Relaxed structures from a DFT study of the (401) twin boundary in β-Ga2O3

They can include metastable forms and reference structures, such as a clean host or a free molecule. Learned potentials proposed many of the starting structures, and made any amorphous part.

One form of the boundary (56 Ga and 84 O atoms), relaxed in r2SCAN:
140
Lattice="3.0397 0 0 1.5198 14.3708 0 0.7962 5.3695 34.4237" pbc="T T T"
O 0.794 3.875 0.587
O 3.791 13.454 0.59
O 2.258 8.459 0.681
Ga 3.763 11.616 0.864
Ga 2.314 4.992 1.024
Ga 0.757 0.294 1.327
Ga 3.777 8.075 1.636
O 2.278 1.418 1.75
O 0.788 6.204 1.764
O 2.242 11.216 1.827
O 2.321 4.361 2.952
O 2.262 13.725 3.023
O 3.764 9.175 3.122
Ga 2.286 2.489 3.241
Ga 2.233 10.345 3.546
Ga 0.823 5.563 3.637
Ga 3.781 13.389 4.009
O 2.347 6.728 4.061
O 0.766 2.13 4.186
O 3.731 11.526 4.315
O 0.873 4.751 5.391
Ga 2.364 7.843 5.492
O 2.239 9.683 5.453
O 3.798 14.424 5.489
Ga 0.768 1.201 6.01
Ga 2.398 4.131 6.21
Ga 3.628 10.89 6.246
O 2.299 2.392 6.527
O 0.844 7.428 6.485
O 2.085 11.92 6.799
O 2.469 5.281 7.741
O 2.277 14.887 7.835
Ga 0.947 6.279 7.969
O 3.604 9.816 7.952
Ga 1.996 13.108 8.224
Ga 2.086 9.313 8.845
O 1.458 7.537 9.241
O 3.515 12.713 9.222
Ga 0.767 1.671 9.288
O 2.302 2.681 9.503
O 0.97 5.005 10.501
O 2.408 10.044 10.525
O 1.924 14.637 10.531
Ga 1.175 6.748 10.972
Ga 3.417 13.634 10.982
Ga 2.482 3.827 11.161
Ga 3.934 10.474 11.546
O 0.982 2.767 11.804
O 2.688 7.389 11.754
O 4.284 12.233 11.87
O 2.539 4.852 12.936
O 2.93 14.175 12.943
O 4.096 9.375 12.995
Ga 2.664 16.011 13.236
Ga 2.597 8.258 13.5
Ga 4.313 12.939 13.726
Ga 1.023 5.162 13.92
O 1.087 7.042 14.201
O 2.77 11.837 14.202
O 4.183 16.399 14.205
O 1.103 4.098 15.413
O 2.629 8.89 15.378
O 4.31 13.885 15.427
Ga 2.73 10.739 15.662
Ga 2.64 2.979 15.882
Ga 1.086 7.656 16.121
Ga 2.787 14.29 16.377
O 2.601 6.551 16.572
O 4.251 11.123 16.62
O 2.704 16.133 16.641
O 2.652 3.607 17.783
O 1.105 8.617 17.804
O 2.755 13.19 17.851
Ga 2.569 5.451 18.047
Ga 4.27 12.084 18.303
Ga 2.715 16.761 18.542
Ga 2.626 9.002 18.761
O 1.046 5.855 18.996
O 2.727 10.85 19.046
O 4.253 15.642 19.01
O 1.173 3.341 20.219
O 2.586 7.903 20.221
O 4.269 12.698 20.223
Ga 4.333 14.579 20.504
Ga 1.043 6.801 20.697
Ga 2.759 11.482 20.924
Ga 2.692 3.729 21.187
O 1.26 10.366 21.428
O 2.425 5.565 21.481
O 2.817 14.889 21.487
O 1.072 7.507 22.554
O 4.374 16.973 22.619
O 2.668 12.352 22.67
Ga 1.422 9.266 22.877
Ga 2.874 15.913 23.263
Ga 1.939 6.107 23.441
Ga 4.18 12.992 23.452
O 3.432 5.104 23.893
O 2.948 9.697 23.899
O 4.386 14.735 23.923
O 3.053 17.06 24.921
Ga 4.588 18.069 25.135
O 1.841 7.027 25.201
O 3.897 12.203 25.183
Ga 3.269 10.427 25.578
Ga 3.36 6.632 26.2
O 1.751 9.925 26.471
Ga 4.409 13.461 26.455
O 3.079 4.854 26.589
O 2.886 14.459 26.683
O 3.27 7.82 27.625
O 4.512 12.312 27.938
O 3.056 17.348 27.897
Ga 1.728 8.85 28.178
Ga 2.957 15.609 28.214
Ga 4.588 18.54 28.413
O 1.558 5.317 28.934
Ga 2.991 11.898 28.932
O 3.116 10.057 28.971
O 4.483 14.989 29.032
O 1.624 8.214 30.109
O 4.59 17.611 30.238
Ga 1.574 6.351 30.415
O 3.008 13.013 30.363
Ga 4.533 14.177 30.787
Ga 3.123 9.396 30.878
Ga 3.07 17.252 31.183
O 1.591 10.566 31.302
O 3.093 6.015 31.401
O 3.035 15.379 31.472
O 3.114 8.524 32.597
O 4.567 13.537 32.659
O 3.077 18.322 32.674
Ga 1.578 11.665 32.788
Ga 4.599 19.446 33.097
Ga 3.042 14.748 33.4
Ga 1.593 8.124 33.56
O 3.098 11.282 33.743
O 1.564 6.286 33.833
O 4.562 15.865 33.837

One form of the boundary (56 Ga and 84 O atoms), relaxed in r2SCAN:
140
Lattice="3.0397 0 0 1.5198 14.3708 0 0 0 33.8908" pbc="T T T"
O 1.524 1.249 0.569
O 3.041 6.269 0.571
O 1.52 11.055 0.695
Ga 3.045 4.414 0.779
Ga 3.037 12.183 1.127
Ga 1.515 7.472 1.327
Ga 3.044 0.861 1.535
O 1.526 4.024 1.726
O 3.033 8.604 1.79
O 1.502 13.39 1.866
O 3.051 1.97 2.977
O 1.516 6.553 3.019
O 3.052 11.55 3.055
Ga 3.025 9.684 3.272
Ga 1.534 3.096 3.428
Ga 1.483 12.751 3.784
Ga 3.035 6.131 3.967
O 3.046 4.295 4.168
O 1.504 9.332 4.251
O 2.959 13.868 4.254
O 1.509 2.464 5.278
O 3.042 7.243 5.428
O 1.692 11.843 5.543
Ga 1.139 0.659 5.648
Ga 1.518 8.315 5.922
Ga 3.146 3.633 6.101
Ga 3.228 11.352 6.447
O 1.593 4.809 6.48
O 2.64 0.424 6.685
O 3.017 9.52 6.721
O 0.592 2.653 7.755
O 1.506 7.588 7.805
Ga 1.29 5.749 8.026
O 3.546 12.378 7.989
Ga 2.196 1.594 8.316
Ga 2.956 8.78 8.63
Ga 2.05 12.934 8.92
O 2.786 5.192 8.956
O 0.746 0.403 9.14
O 1.352 9.839 9.19
O 2.257 2.334 10.224
O 3.4 7.609 10.26
Ga 2.468 4.166 10.499
O 2.353 11.994 10.465
Ga 3.906 10.818 10.844
Ga 0.758 1.13 11.023
Ga 1.899 7.844 11.297
O 0.932 4.658 11.403
O 2.282 0.058 11.518
O 2.269 9.649 11.667
O 0.744 2.146 12.694
O 2.2 6.682 12.692
O 3.806 11.48 12.778
Ga 3.795 13.317 12.979
Ga 0.723 5.565 13.161
Ga 2.294 10.282 13.517
Ga 2.265 2.499 13.674
O 2.292 4.365 13.891
O 2.276 13.738 13.926
O 3.811 9.155 13.969
O 0.742 6.205 15.079
O 2.273 1.419 15.156
O 2.286 11.21 15.219
Ga 3.804 8.047 15.411
Ga 0.755 0.287 15.618
Ga 2.278 4.998 15.819
Ga 3.805 11.599 16.166
O 0.76 3.87 16.25
O 2.284 8.434 16.376
O 3.801 13.455 16.374
O 0.758 0.916 17.516
O 2.276 5.937 17.515
O 3.8 10.501 17.64
Ga 0.754 2.772 17.724
Ga 2.282 9.373 18.072
Ga 3.804 14.084 18.273
Ga 0.756 6.324 18.48
O 2.274 3.161 18.671
O 2.287 12.952 18.735
O 3.817 8.166 18.812
O 0.749 5.216 19.922
O 2.283 0.632 19.965
O 2.268 10.006 20
Ga 2.295 11.872 20.217
Ga 2.265 4.089 20.373
Ga 3.836 8.806 20.729
Ga 0.764 1.054 20.912
O 0.753 2.891 21.113
O 2.36 7.689 21.199
O 3.815 12.224 21.196
O 2.291 4.721 22.223
O 2.278 14.313 22.373
O 3.628 9.713 22.488
Ga 2.661 6.526 22.593
Ga 3.802 13.241 22.868
Ga 0.654 3.553 23.047
O 2.207 2.377 23.426
Ga 2.092 10.204 23.392
O 1.16 6.761 23.63
O 2.302 12.036 23.667
O 3.207 4.532 24.701
O 3.813 13.968 24.75
O 1.774 9.178 24.934
Ga 2.51 1.437 24.971
Ga 1.604 5.591 25.261
Ga 2.364 12.776 25.575
O 1.014 1.993 25.902
Ga 3.27 8.622 25.865
O 3.053 6.782 26.086
O 3.967 11.718 26.135
O 1.542 4.851 27.169
O 1.919 13.947 27.206
Ga 1.332 3.019 27.444
O 2.967 9.562 27.41
Ga 1.414 10.738 27.79
Ga 3.042 6.055 27.969
Ga 3.421 13.712 28.243
O 2.868 2.528 28.348
O 1.518 7.128 28.463
O 3.051 11.907 28.613
O 1.6 0.503 29.637
O 3.056 5.039 29.64
O 1.513 10.076 29.723
Ga 1.524 8.239 29.924
Ga 3.076 1.62 30.107
Ga 3.025 11.275 30.463
Ga 1.535 4.687 30.619
O 1.508 2.821 30.836
O 3.043 7.818 30.871
O 1.509 12.401 30.914
O 3.057 0.981 32.024
O 1.527 5.766 32.101
O 3.034 10.346 32.165
Ga 1.516 13.509 32.356
Ga 3.044 6.899 32.563
Ga 1.522 2.188 32.764
Ga 1.514 9.957 33.112
O 3.04 3.316 33.196
O 1.518 8.102 33.32
O 3.036 13.122 33.321

One form of the boundary (52 Ga and 78 O atoms), relaxed in r2SCAN:
130
Lattice="3.0397 0 0 1.5198 14.3708 0 -0.5631 0.0826 32.0741" pbc="T T T"
Ga 3.779 12.017 0.156
Ga 2.291 5.436 0.396
O 2.309 3.578 0.586
O 3.787 8.545 0.572
O 2.262 13.134 0.57
O 0.789 1.728 1.775
O 3.776 11.061 1.83
O 2.264 6.532 1.884
Ga 2.279 14.225 2.05
Ga 3.775 7.698 2.313
Ga 2.326 2.932 2.453
Ga 2.257 10.735 2.815
O 0.811 4.088 2.884
O 3.799 13.856 2.992
O 2.244 8.867 3.088
O 2.354 2.111 4.208
O 0.714 7.041 4.24
Ga 0.823 5.2 4.31
O 2.273 11.775 4.289
Ga 3.803 12.918 4.816
Ga 0.838 1.48 5.013
Ga 2.198 8.23 5.026
O 2.343 4.795 5.303
O 2.3 14.111 5.334
O 3.739 9.283 5.563
O 0.873 2.632 6.546
O 3.824 12.231 6.635
Ga 2.39 3.62 6.773
O 1.93 7.172 6.768
Ga 3.975 10.434 7.014
Ga 3.437 6.648 7.659
O 2.466 10.052 8.017
O 2.73 4.891 8.072
Ga 3.844 13.384 8.09
O 2.313 14.387 8.323
O 2.222 2.344 9.314
O 3.566 7.404 9.343
O 4.115 11.972 9.334
Ga 2.37 4.09 9.791
Ga 2.618 10.981 9.789
Ga 0.662 1.169 9.982
Ga 2.054 7.817 10.359
O 2.145 0.115 10.63
O 0.839 4.732 10.577
O 1.789 9.581 10.701
O 3.156 11.533 11.75
O 0.586 2.207 11.756
O 2.17 6.722 11.813
Ga 3.48 13.356 12.06
Ga 0.657 5.609 12.322
Ga 1.833 10.288 12.558
Ga 2.103 2.513 12.74
O 2.149 4.393 13.028
O 3.376 9.197 13.04
O 1.964 13.754 13.03
O 2.029 1.454 14.238
O 0.564 6.248 14.197
O 1.836 11.242 14.254
Ga 3.428 8.09 14.494
Ga 0.495 0.334 14.706
Ga 2.128 5.008 14.945
Ga 3.36 11.648 15.203
O 0.612 3.907 15.398
O 1.907 8.478 15.451
O 3.482 13.49 15.467
O 0.514 0.963 16.607
O 2.09 5.976 16.623
O 3.384 10.547 16.676
Ga 0.637 2.805 16.871
Ga 1.868 9.445 17.129
Ga 3.502 14.119 17.368
Ga 0.568 6.364 17.581
O 2.16 3.211 17.82
O 1.967 12.999 17.837
O 3.433 8.205 17.877
O 2.033 0.699 19.045
O 0.62 5.257 19.035
O 1.848 10.06 19.046
Ga 1.894 11.941 19.334
Ga 2.163 4.166 19.516
Ga 3.339 8.845 19.752
Ga 0.516 1.097 20.015
O 0.841 2.921 20.324
O 1.827 7.731 20.261
O 3.41 12.246 20.319
O 2.207 4.872 21.373
O 1.852 14.339 21.444
O 3.158 9.721 21.497
Ga 1.942 6.636 21.715
Ga 3.335 13.284 22.092
Ga 1.378 3.473 22.285
Ga 1.626 10.363 22.283
O -0.118 2.482 22.74
O 0.431 7.049 22.731
O 1.774 12.109 22.76
O 1.683 0.067 23.752
Ga 0.152 1.07 23.984
O 1.267 9.563 24.002
O 1.531 4.402 24.058
Ga 0.56 7.805 24.415
Ga 0.021 4.019 25.06
O 2.066 7.282 25.306
Ga 1.606 10.833 25.301
O 0.173 2.222 25.44
O 3.123 11.822 25.528
O 0.258 5.17 26.511
O 1.697 0.342 26.741
O 1.654 9.659 26.772
Ga 1.799 6.224 27.049
Ga 3.158 12.974 27.061
Ga 0.193 1.535 27.258
O 1.723 2.679 27.785
O 3.283 7.412 27.834
Ga 3.174 9.253 27.764
O 1.642 12.342 27.867
O 1.752 5.586 28.986
O 0.197 0.597 29.082
O 3.186 10.366 29.191
Ga 1.74 3.719 29.26
Ga 1.671 11.521 29.621
Ga 0.222 6.755 29.761
Ga 1.717 0.229 30.024
O 0.22 3.392 30.244
O 1.733 7.921 30.19
O 3.208 12.726 30.299
O 1.734 1.319 31.505
O 0.209 5.908 31.502
O 1.687 10.876 31.488
Ga 1.705 9.018 31.678
Ga 0.218 2.437 31.919
